Relaxed point defects in SrCaGe (Pnma)

Each is one defect in a periodic cell, named by the atoms that it adds and removes. Nearby atoms may have rearranged, and its site needn't be the most stable one. Unless it was free, the lattice is the bulk crystal's, which may come from another functional.

Ca in place of one Ge atom (Ca17Ge15Sr16, charge -1, atomic moments summing to 0.8 μB), loosely relaxed in r2SCAN:
48
Lattice="-8.1225 0 9.1098 -8.1225 0 -9.1098 -8.1225 -9.899 0" pbc="T T T"
Ca -13.357 -6.197 -8.47
Sr -16.064 -8.688 -7.624
Sr -11.967 -3.755 -6.159
Ge -14.373 -6.123 -5.647
Ge -6.238 -1.312 -5.638
Ca -9.288 -1.251 -5.254
Ca -15.044 -8.659 -4.24
Ca -15.019 -3.726 -3.903
Ca -6.875 -3.72 -3.898
Ge -18.031 -8.686 -3.567
Ge -9.997 -3.737 -3.577
Sr -12.347 -6.168 -3.044
Sr -4.256 -1.253 -2.993
Sr -12.351 -1.23 -2.893
Sr -8.267 -6.151 -1.653
Sr -16.572 -5.906 -1.651
Sr -8.407 -1.502 -1.664
Ca -14.534 -8.666 -1.052
Ge -22.107 -8.662 -0.987
Ge -14.072 -3.688 -0.993
Ge -5.955 -3.734 -0.979
Ca -10.96 -8.675 -0.711
Ca -11.053 -3.773 -0.667
Ca -18.909 -8.663 -0.648
Ca -13.346 -1.245 0.647
Ca -13.348 -6.118 0.751
Ca -5.215 -1.354 0.805
Ge -10.259 -6.221 0.956
Ge -18.466 -6.129 1.023
Ge -10.321 -1.322 1.002
Ge -2.122 -1.255 0.956
Sr -16.024 -3.717 1.606
Sr -7.943 -3.746 1.604
Sr -16.108 -8.682 1.864
Sr -20.087 -8.669 2.876
Sr -11.984 -8.672 2.939
Sr -11.998 -3.69 2.944
Ge -14.32 -6.188 3.658
Ge -6.21 -1.25 3.682
Ca -17.399 -6.167 3.885
Ca -9.309 -6.193 3.853
Ca -9.298 -1.276 3.889
Ca -15.018 -8.675 5.284
Ge -18.096 -8.677 5.468
Ge -10.017 -3.714 5.531
Sr -12.367 -6.214 6.211
Sr -8.26 -1.295 7.458
Ca -11.057 -3.669 8.457

One Ge vacancy (Ca32Ge31Sr32, charge +2), relaxed in r2SCAN:
95
Lattice="8.1225 -9.899 9.1098 -8.1225 -9.899 9.1098 8.1225 -9.899 -9.1098" pbc="T T T"
Ca 6.938 -11.127 -5.238
Ca 9.334 -13.623 -3.883
Ge 6.242 -13.599 -3.577
Ge 6.315 -8.653 -3.552
Sr 3.874 -16.092 -2.919
Sr 12.008 -16.09 -2.932
Sr 3.855 -11.125 -2.906
Sr 3.853 -6.182 -2.908
Sr 7.833 -11.267 -1.683
Sr 7.925 -16.086 -1.623
Ge 10.304 -13.561 -0.954
Ge 2.169 -8.655 -0.958
Ge 2.172 -18.554 -0.943
Ge 10.305 -18.554 -0.949
Ge 2.161 -13.603 -0.938
Ge 2.162 -3.704 -0.94
Ca 5.254 -18.553 -0.663
Ca 13.383 -18.553 -0.672
Ca 5.222 -13.627 -0.666
Ca 5.263 -8.653 -0.682
Ca 2.857 -16.085 0.702
Ca 10.987 -16.074 0.692
Ca 2.865 -11.119 0.682
Ca 2.866 -6.189 0.679
Ge 5.964 -11.12 0.949
Ge 5.939 -16.077 0.962
Sr 0.167 -18.554 1.625
Sr 8.307 -18.551 1.618
Sr 0.182 -13.599 1.641
Sr 8.288 -13.598 1.626
Sr 0.184 -3.704 1.642
Sr 0.204 -8.654 1.651
Sr 4.248 -18.553 2.936
Sr 4.251 -13.59 2.912
Sr 4.225 -8.653 2.936
Sr 12.368 -18.557 2.955
Ge 1.892 -21.027 3.632
Ge 10.006 -21.024 3.615
Ge 1.892 -16.079 3.631
Ge 10.006 -16.081 3.609
Ge 1.877 -11.123 3.59
Ge 1.879 -6.182 3.588
Ca 6.938 -21.03 3.858
Ca -1.184 -16.08 3.868
Ca 6.938 -16.078 3.858
Ca -1.206 -11.129 3.888
Ca 6.917 -11.144 3.897
Ca -1.205 -6.176 3.889
Ca 9.319 -23.513 5.236
Ca 1.232 -18.553 5.203
Ca 9.296 -18.552 5.249
Ca 1.208 -13.582 5.225
Ca 9.322 -13.592 5.234
Ca 1.195 -8.652 5.245
Ge 6.241 -23.499 5.515
Ge 6.188 -18.555 5.535
Ge -1.882 -13.608 5.532
Ge 6.242 -13.609 5.515
Ge -1.875 -8.652 5.531
Ge 6.24 -8.655 5.499
Sr 3.977 -21.16 6.127
Sr 3.975 -15.947 6.131
Sr -4.248 -11.114 6.19
Sr 3.884 -11.119 6.176
Sr -0.288 -15.941 7.424
Sr 7.945 -25.979 7.493
Sr 7.965 -21.052 7.49
Sr 7.965 -16.053 7.49
Sr -0.198 -11.123 7.482
Sr 7.945 -11.129 7.495
Ge 2.178 -13.648 8.155
Ca 5.369 -18.552 8.439
Ca -2.9 -13.579 8.443
Ca 5.268 -23.518 8.453
Ca 5.266 -13.587 8.456
Ca 2.874 -21.07 9.847
Ca 2.871 -16.036 9.847
Ca -5.265 -11.124 9.812
Ca 2.862 -11.135 9.804
Ge 5.944 -25.978 10.078
Ge 5.911 -21.005 10.063
Ge -2.157 -16.085 10.057
Ge 5.91 -16.101 10.063
Ge -2.181 -11.131 10.072
Ge 5.944 -11.128 10.082
Sr 0.164 -13.608 10.737
Sr 0.087 -18.552 10.809
Sr -3.87 -13.615 12.022
Sr 4.247 -23.531 12.072
Sr 4.26 -18.552 12.094
Sr 4.247 -13.571 12.072
Ge 1.878 -21.009 12.7
Ge 1.876 -16.093 12.7
Ca -1.206 -16.062 13.008
Ca 1.194 -18.552 14.361

Ge in place of one Ca atom (Ca31Ge33Sr32, charge +2), relaxed in r2SCAN:
96
Lattice="8.1225 -9.899 9.1098 -8.1225 -9.899 9.1098 8.1225 -9.899 -9.1098" pbc="T T T"
Ca 6.889 -11.149 -5.255
Ca 9.291 -13.637 -3.851
Ge 6.235 -13.613 -3.614
Ge 6.418 -8.669 -3.618
Sr 3.873 -16.095 -2.911
Sr 12.002 -16.081 -2.941
Sr 3.88 -11.22 -2.899
Sr 3.882 -6.12 -2.899
Sr 7.997 -11.056 -1.74
Sr 7.932 -16.127 -1.61
Ge 10.283 -13.597 -0.976
Ge 2.24 -8.67 -0.986
Ge 2.156 -18.569 -0.942
Ge 10.293 -18.566 -0.943
Ge 2.171 -13.644 -0.942
Ge 2.171 -3.694 -0.937
Ca 13.373 -18.568 -0.699
Ca 5.286 -13.621 -0.68
Ca 5.241 -18.566 -0.642
Ca 5.265 -8.669 -0.65
Ca 2.841 -16.125 0.682
Ca 10.981 -16.068 0.666
Ca 2.88 -11.171 0.679
Ca 2.886 -6.169 0.68
Ge 5.968 -11.137 0.931
Ge 5.918 -16.086 0.983
Sr 8.297 -18.567 1.644
Sr 0.088 -13.561 1.58
Sr 8.301 -13.583 1.615
Sr 0.206 -8.669 1.592
Sr 0.087 -3.775 1.582
Sr 0.139 -18.565 1.662
Sr 12.329 -18.565 2.886
Sr 4.308 -13.62 2.921
Sr 4.246 -8.668 2.913
Sr 4.181 -18.567 3.006
Ge 10.041 -21.033 3.615
Ge 10.039 -16.098 3.616
Ge 1.878 -11.18 3.582
Ge 1.876 -6.16 3.579
Ge 1.774 -20.814 3.73
Ge 1.775 -16.321 3.731
Ca 6.943 -21.036 3.881
Ca -1.232 -16.087 3.855
Ca 6.941 -16.1 3.882
Ca -1.2 -11.137 3.888
Ca 6.927 -11.14 3.868
Ca -1.203 -6.202 3.886
Ge 1.024 -18.566 5.099
Ca 9.322 -23.533 5.217
Ca 9.337 -18.566 5.242
Ca 9.321 -13.599 5.22
Ca 1.208 -8.67 5.233
Ca 1.17 -13.6 5.263
Ge 6.245 -23.509 5.496
Ge 6.262 -18.568 5.521
Ge -1.886 -13.624 5.496
Ge 6.242 -13.625 5.495
Ge -1.869 -8.669 5.542
Ge 6.226 -8.667 5.495
Sr 3.812 -20.898 6.179
Sr 3.814 -16.238 6.179
Sr -4.249 -11.142 6.2
Sr 3.881 -11.148 6.171
Sr -0.13 -16.181 7.369
Sr 7.939 -16.087 7.447
Sr 7.929 -25.994 7.485
Sr 7.94 -21.054 7.451
Sr -0.192 -11.11 7.503
Sr 7.926 -11.137 7.479
Ge 2.141 -18.566 7.931
Ge 2.157 -13.64 8.138
Ca 5.225 -23.496 8.383
Ca 5.327 -18.57 8.424
Ca -2.835 -13.613 8.432
Ca 5.222 -13.64 8.383
Ca 2.852 -21.049 9.76
Ca 2.852 -16.086 9.76
Ca 2.86 -11.166 9.776
Ca -5.281 -11.111 9.795
Ge -2.151 -16.101 10.038
Ge 5.938 -25.98 10.054
Ge 5.933 -21.028 10.058
Ge 5.93 -16.111 10.053
Ge 5.938 -11.156 10.054
Ge -2.207 -11.146 10.095
Sr 0.134 -18.567 10.731
Sr 0.174 -13.651 10.725
Sr 4.227 -23.506 12.021
Sr -3.815 -13.612 12.036
Sr 4.228 -13.627 12.018
Sr 4.27 -18.567 12.087
Ge 1.895 -21.02 12.677
Ge 1.89 -16.112 12.675
Ca -1.202 -16.096 12.975
Ca 1.182 -18.567 14.334

One Ca vacancy (Ca31Ge32Sr32, charge -2), relaxed in r2SCAN:
95
Lattice="8.1225 -9.899 9.1098 -8.1225 -9.899 9.1098 8.1225 -9.899 -9.1098" pbc="T T T"
Ca 6.969 -11.072 -5.225
Ca 9.306 -13.612 -3.887
Ge 6.234 -13.592 -3.654
Ge 6.038 -8.661 -3.6
Sr 3.852 -11.121 -2.972
Sr 3.853 -6.201 -2.972
Sr 12 -16.094 -2.922
Sr 3.88 -16.044 -2.929
Sr 8.03 -10.827 -1.808
Sr 7.932 -16.081 -1.657
Ge 10.299 -18.56 -0.958
Ge 2.18 -13.59 -0.993
Ge 10.28 -13.595 -0.977
Ge 2.179 -3.736 -0.993
Ge 2.162 -18.562 -0.92
Ge 2.091 -8.663 -0.95
Ca 5.239 -18.561 -0.672
Ca 5.308 -13.533 -0.73
Ca 5.165 -8.663 -0.682
Ca 13.406 -18.56 -0.648
Ca 10.948 -16.07 0.663
Ca 2.893 -16.044 0.65
Ca 2.835 -11.14 0.666
Ca 2.834 -6.185 0.666
Ge 5.958 -16.052 0.889
Ge 5.947 -11.099 0.936
Sr 8.265 -18.561 1.611
Sr 0.168 -13.638 1.627
Sr 8.264 -13.578 1.581
Sr 0.165 -8.662 1.644
Sr 0.167 -3.686 1.626
Sr 0.293 -18.561 1.797
Sr 12.331 -18.56 2.896
Sr 4.216 -13.601 2.923
Sr 4.233 -8.663 2.921
Sr 4.033 -18.561 2.993
Ge 1.884 -21.149 3.498
Ge 1.887 -15.974 3.498
Ge 9.939 -21.031 3.568
Ge 9.941 -16.09 3.567
Ge 1.879 -11.111 3.603
Ge 1.878 -6.212 3.602
Ca 6.849 -21.035 3.844
Ca 6.849 -16.086 3.843
Ca -1.152 -16.15 3.885
Ca -1.208 -11.136 3.858
Ca 6.913 -11.135 3.877
Ca -1.209 -6.187 3.858
Ca 9.289 -23.498 5.206
Ca 9.289 -18.561 5.212
Ca 1.186 -13.612 5.223
Ca 9.289 -13.625 5.208
Ca 1.185 -8.662 5.237
Ge 6.22 -23.515 5.495
Ge 6.185 -18.561 5.488
Ge -1.886 -13.631 5.456
Ge 6.221 -13.607 5.495
Ge -1.903 -8.661 5.501
Ge 6.238 -8.661 5.521
Sr 3.707 -20.868 6.145
Sr 3.708 -16.252 6.146
Sr -4.242 -11.178 6.179
Sr 3.876 -11.129 6.188
Sr -0.092 -16.395 7.302
Sr 7.94 -25.988 7.502
Sr 7.91 -21.034 7.459
Sr 7.91 -16.087 7.46
Sr -0.19 -11.142 7.452
Sr 7.941 -11.136 7.503
Ge 2.154 -13.627 8.135
Ge 2.238 -18.561 8.319
Ca 5.226 -23.475 8.383
Ca -2.817 -13.689 8.379
Ca 5.225 -13.646 8.382
Ca 5.264 -18.561 8.464
Ca 2.856 -21.055 9.814
Ca 2.856 -16.066 9.814
Ca -5.231 -11.179 9.76
Ca 2.825 -11.152 9.774
Ge -2.178 -16.125 10.043
Ge -2.164 -11.171 9.999
Ge 5.914 -25.965 10.064
Ge 5.949 -21.05 10.07
Ge 5.949 -16.072 10.07
Ge 5.913 -11.157 10.064
Sr 0.142 -13.646 10.693
Sr 0.168 -18.561 10.761
Sr 4.251 -23.544 12.013
Sr 4.202 -18.561 12.016
Sr -3.908 -13.622 12.032
Sr 4.251 -13.577 12.013
Ge 1.868 -21.04 12.731
Ge 1.87 -16.084 12.731
Ca -1.209 -16.088 12.985
Ca 1.202 -18.56 14.371

One Sr vacancy (Ca32Ge32Sr31, charge -2), relaxed in r2SCAN:
95
Lattice="8.1225 -9.899 9.1098 -8.1225 -9.899 9.1098 8.1225 -9.899 -9.1098" pbc="T T T"
Ca 7.115 -10.907 -5.489
Ca 9.34 -13.626 -3.858
Ge 6.271 -13.564 -3.627
Ge 6.261 -8.658 -3.577
Sr 3.984 -11.139 -2.974
Sr 3.983 -6.177 -2.976
Sr 3.851 -16.114 -2.905
Sr 12.048 -16.114 -2.861
Sr 7.939 -11.125 -1.721
Sr 7.956 -16.076 -1.62
Ge 2.287 -18.557 -1.129
Ge 10.331 -18.558 -0.914
Ge 2.169 -13.646 -0.895
Ge 10.286 -13.599 -0.935
Ge 2.185 -8.657 -0.938
Ge 2.172 -3.669 -0.899
Ca 5.281 -18.558 -0.679
Ca 5.246 -13.632 -0.673
Ca 5.248 -8.66 -0.667
Ca 13.508 -18.557 -0.507
Ca 2.726 -16.234 0.748
Ca 10.964 -16.064 0.703
Ca 2.893 -11.132 0.679
Ca 2.892 -6.181 0.677
Ge 5.964 -11.134 0.946
Ge 5.938 -16.093 0.967
Sr 8.296 -18.557 1.648
Sr 0.174 -13.566 1.649
Sr 8.29 -13.572 1.636
Sr 0.176 -3.752 1.646
Sr 0.197 -8.656 1.66
Sr 12.352 -18.558 2.931
Sr 4.229 -13.643 2.925
Sr 4.243 -8.663 2.937
Sr 4.285 -18.558 2.956
Ge 10.004 -21.038 3.638
Ca -1.006 -16.31 3.62
Ge 10.001 -16.08 3.635
Ge 1.906 -11.116 3.608
Ge 1.908 -6.201 3.608
Ge 2.021 -21.117 3.702
Ge 2.021 -16.002 3.703
Ca 6.936 -21.05 3.892
Ca 6.936 -16.065 3.892
Ca -1.187 -11.13 3.907
Ca 6.922 -11.135 3.905
Ca -1.186 -6.187 3.903
Ca 1.267 -18.558 5.125
Ca 9.332 -23.534 5.268
Ca 9.342 -18.557 5.259
Ca 1.216 -13.59 5.251
Ca 9.334 -13.584 5.268
Ca 1.224 -8.657 5.259
Ge 6.262 -23.512 5.523
Ge 6.274 -18.557 5.524
Ge -1.85 -13.655 5.481
Ge 6.264 -13.604 5.523
Ge -1.839 -8.656 5.508
Ge 6.232 -8.66 5.563
Sr 3.888 -21.047 6.223
Sr 3.89 -16.07 6.224
Sr -4.269 -11.104 6.205
Sr 3.926 -11.104 6.245
Sr -0.182 -16.092 7.385
Sr 7.98 -21.038 7.481
Sr 7.978 -16.08 7.483
Sr -0.167 -11.143 7.485
Sr 7.955 -26.067 7.587
Sr 7.96 -11.05 7.59
Ge 2.185 -18.557 8.134
Ge 2.162 -13.616 8.174
Ca 5.26 -23.478 8.424
Ca 5.267 -18.558 8.433
Ca -2.875 -13.584 8.433
Ca 5.258 -13.639 8.423
Ca 2.865 -21.029 9.794
Ca 2.867 -16.082 9.795
Ca 2.84 -11.153 9.815
Ca -5.394 -10.983 9.858
Ge 5.835 -25.868 10.04
Ge 5.833 -11.25 10.041
Ge 5.968 -21.012 10.074
Ge -2.158 -16.083 10.053
Ge 5.967 -16.104 10.073
Ge -2.181 -11.126 10.076
Sr 0.175 -18.559 10.702
Sr 0.17 -13.646 10.747
Sr 4.291 -23.548 12.037
Sr 4.261 -18.559 12.044
Sr -3.893 -13.574 12.033
Sr 4.289 -13.572 12.031
Ge 1.879 -21.039 12.688
Ge 1.882 -16.08 12.688
Ca -1.196 -16.08 13.014
Ca 1.194 -18.558 14.311
